Relaxed surfaces of Mo2FeB2 (P4/mbm)

Miller indices refer to the conventional cell with roughly a = 5.8 Å, c = 3.2 Å. A slab's termination, or an adsorbate's site, needn't be the most stable one. Unless it was free, the lattice is the bulk crystal's, which may come from another functional.

A (001) slab (16 B, 8 Fe and 16 Mo atoms, net moment 0.6 μB), relaxed in RPBE with the first 20 atoms held:
40
Lattice="5.8184 0 0 0 5.8184 0 0 0 25.6457" pbc="T T F"
Fe 0 0 6.075
B 2.29 0.62 6.134
B 5.199 2.29 6.134
Fe 2.909 2.909 6.075
B 0.62 3.529 6.134
B 3.529 5.199 6.134
Mo 3.962 1.053 7.59
Mo 1.053 1.856 7.59
Mo 4.765 3.962 7.59
Mo 1.856 4.765 7.59
Fe 0 0 9.202
B 2.259 0.65 9.202
B 5.168 2.259 9.202
Fe 2.909 2.909 9.202
B 0.65 3.559 9.202
B 3.559 5.168 9.202
Mo 3.941 1.032 10.782
Mo 1.032 1.877 10.782
Mo 4.786 3.941 10.782
Mo 1.877 4.786 10.782
Fe 0 0 12.369
B 2.259 0.65 12.375
B 5.169 2.259 12.375
Fe 2.909 2.909 12.369
B 0.65 3.559 12.375
B 3.559 5.169 12.375
Mo 3.942 1.033 13.963
Mo 1.033 1.876 13.963
Mo 4.785 3.942 13.963
Mo 1.876 4.785 13.963
Fe 0 0 15.56
B 2.254 0.656 15.554
B 5.163 2.254 15.554
Fe 2.909 2.909 15.56
B 0.656 3.565 15.554
B 3.565 5.163 15.554
Mo 3.955 1.046 16.993
Mo 1.046 1.863 16.993
Mo 4.772 3.955 16.993
Mo 1.863 4.772 16.993

A (001) slab (16 B, 8 Fe and 16 Mo atoms, net moment 0.7 μB), relaxed in RPBE with the first 20 atoms held:
40
Lattice="5.8184 0 0 0 5.8184 0 0 0 25.6457" pbc="T T F"
Mo 3.955 1.046 6.17
Mo 1.046 1.863 6.17
Mo 4.772 3.955 6.17
Mo 1.863 4.772 6.17
Fe 0 0 7.603
B 2.254 0.656 7.609
B 5.163 2.254 7.609
Fe 2.909 2.909 7.603
B 0.656 3.565 7.609
B 3.565 5.163 7.609
Mo 3.941 1.032 9.202
Mo 1.032 1.877 9.202
Mo 4.786 3.941 9.202
Mo 1.877 4.786 9.202
Fe 0 0 10.782
B 2.259 0.65 10.782
B 5.168 2.259 10.782
Fe 2.909 2.909 10.782
B 0.65 3.559 10.782
B 3.559 5.168 10.782
Mo 3.944 1.035 12.377
Mo 1.035 1.874 12.377
Mo 4.784 3.944 12.377
Mo 1.874 4.784 12.377
Fe 0 0 13.915
B 2.263 0.646 13.948
B 5.172 2.263 13.948
Fe 2.909 2.909 13.915
B 0.646 3.556 13.948
B 3.556 5.172 13.948
Mo 3.964 1.054 15.555
Mo 1.054 1.855 15.555
Mo 4.764 3.964 15.555
Mo 1.855 4.764 15.555
B 2.29 0.619 17.011
B 5.199 2.29 17.011
B 0.619 3.528 17.011
B 3.528 5.199 17.011
Fe 0 0 17.068
Fe 2.909 2.909 17.068

A (001) slab with OH added as an adsorbate (32 B, 16 Fe, 1 H, 32 Mo and 1 O atoms, net moment 1.8 μB), relaxed in RPBE with the first 40 atoms held:
82
Lattice="5.8184 5.8184 0 -5.8184 5.8184 0 0 0 25.6457" pbc="T T F"
Fe 0 0 6.075
B -0.62 2.29 6.134
Fe -2.909 2.909 6.075
Fe 2.909 2.909 6.075
B 0.62 3.529 6.134
B -2.29 5.199 6.134
B 3.529 5.199 6.134
Fe 0 5.818 6.075
B -3.529 6.438 6.134
B 2.29 6.438 6.134
B -0.62 8.108 6.134
B 0.62 9.347 6.134
Mo 1.053 1.856 7.59
Mo -1.053 3.962 7.59
Mo -3.962 4.765 7.59
Mo 1.856 4.765 7.59
Mo -1.856 6.872 7.59
Mo 3.962 6.872 7.59
Mo 1.053 7.675 7.59
Mo -1.053 9.781 7.59
Fe 0 0 9.202
B -0.65 2.259 9.202
Fe -2.909 2.909 9.202
Fe 2.909 2.909 9.202
B 0.65 3.559 9.202
B -2.259 5.168 9.202
B 3.559 5.168 9.202
Fe 0 5.818 9.202
B -3.559 6.468 9.202
B 2.259 6.468 9.202
B -0.65 8.078 9.202
B 0.65 9.378 9.202
Mo 1.032 1.877 10.782
Mo -1.032 3.941 10.782
Mo -3.941 4.786 10.782
Mo 1.877 4.786 10.782
Mo -1.877 6.851 10.782
Mo 3.941 6.851 10.782
Mo 1.032 7.696 10.782
Mo -1.032 9.76 10.782
Fe 0 -0.001 12.373
B -0.65 2.259 12.371
Fe -2.91 2.909 12.366
Fe 2.91 2.909 12.373
B 0.65 3.559 12.371
B -2.264 5.173 12.372
B 3.563 5.165 12.372
Fe 0 5.82 12.366
B -3.562 6.472 12.377
B 2.262 6.466 12.366
B -0.648 8.074 12.374
B 0.654 9.376 12.374
Mo -1.036 3.945 13.949
Mo 1.03 1.879 13.964
Mo -3.94 4.786 13.964
Mo 1.876 4.788 13.955
Mo -1.877 6.85 13.964
Mo 3.941 6.851 13.956
Mo 1.041 7.688 13.958
Mo -1.027 9.756 13.958
B -0.683 2.278 15.538
B 0.632 3.592 15.537
B 3.586 5.142 15.546
B -2.269 5.179 15.538
B 2.273 6.455 15.532
Fe -2.906 8.727 15.546
Fe 0.002 11.633 15.547
Fe -2.905 2.913 15.567
Fe -0.004 5.815 15.567
B -3.588 6.497 15.573
B -0.627 8.051 15.559
B 0.678 9.356 15.56
Mo 0.972 1.937 16.979
Mo -1.077 3.986 17.033
Mo -3.968 4.802 17.022
Mo 1.888 4.77 16.985
Mo 3.958 6.838 16.985
Mo -1.892 6.879 17.02
Mo 1.096 7.631 16.991
Mo -1.003 9.731 16.989
O -2.25 5.16 18.472
H -2.243 5.146 19.443

A (001) slab (32 B, 16 Fe and 32 Mo atoms, net moment 1.3 μB), relaxed in RPBE with the first 40 atoms held:
80
Lattice="5.8184 5.8184 0 -5.8184 5.8184 0 0 0 25.6457" pbc="T T F"
Fe 0 0 6.075
B -0.62 2.29 6.134
Fe -2.909 2.909 6.075
Fe 2.909 2.909 6.075
B 0.62 3.529 6.134
B -2.29 5.199 6.134
B 3.529 5.199 6.134
Fe 0 5.818 6.075
B -3.529 6.438 6.134
B 2.29 6.438 6.134
B -0.62 8.108 6.134
B 0.62 9.347 6.134
Mo 1.053 1.856 7.59
Mo -1.053 3.962 7.59
Mo -3.962 4.765 7.59
Mo 1.856 4.765 7.59
Mo -1.856 6.872 7.59
Mo 3.962 6.872 7.59
Mo 1.053 7.675 7.59
Mo -1.053 9.781 7.59
Fe 0 0 9.202
B -0.65 2.259 9.202
Fe -2.909 2.909 9.202
Fe 2.909 2.909 9.202
B 0.65 3.559 9.202
B -2.259 5.168 9.202
B 3.559 5.168 9.202
Fe 0 5.818 9.202
B -3.559 6.468 9.202
B 2.259 6.468 9.202
B -0.65 8.078 9.202
B 0.65 9.378 9.202
Mo 1.032 1.877 10.782
Mo -1.032 3.941 10.782
Mo -3.941 4.786 10.782
Mo 1.877 4.786 10.782
Mo -1.877 6.851 10.782
Mo 3.941 6.851 10.782
Mo 1.032 7.696 10.782
Mo -1.032 9.76 10.782
Fe 0 0 12.368
B -0.65 2.259 12.373
Fe -2.909 2.909 12.368
Fe 2.909 2.909 12.368
B 0.65 3.559 12.373
B -2.259 5.168 12.373
B 3.559 5.169 12.373
Fe 0 5.819 12.368
B -3.559 6.468 12.373
B 2.259 6.469 12.373
B -0.65 8.078 12.373
B 0.65 9.378 12.373
Mo 1.033 1.876 13.961
Mo -1.032 3.941 13.961
Mo -3.94 4.785 13.961
Mo 1.876 4.787 13.96
Mo -1.876 6.85 13.961
Mo 3.941 6.852 13.961
Mo 1.032 7.696 13.96
Mo -1.033 9.761 13.961
B 3.565 5.162 15.55
Fe 0.001 0 15.557
B -0.656 2.254 15.551
Fe -2.909 2.909 15.558
Fe 2.909 2.91 15.556
B 0.655 3.566 15.55
B -2.253 5.163 15.551
Fe 0 5.819 15.557
B -3.565 6.474 15.55
B 2.254 6.474 15.552
B -0.655 8.072 15.55
B 0.657 9.384 15.551
Mo 1.045 1.865 16.99
Mo -1.047 3.956 16.99
Mo -3.955 4.775 16.991
Mo 1.864 4.772 16.99
Mo -1.865 6.866 16.989
Mo 3.956 6.862 16.99
Mo 1.046 7.682 16.99
Mo -1.045 9.772 16.99
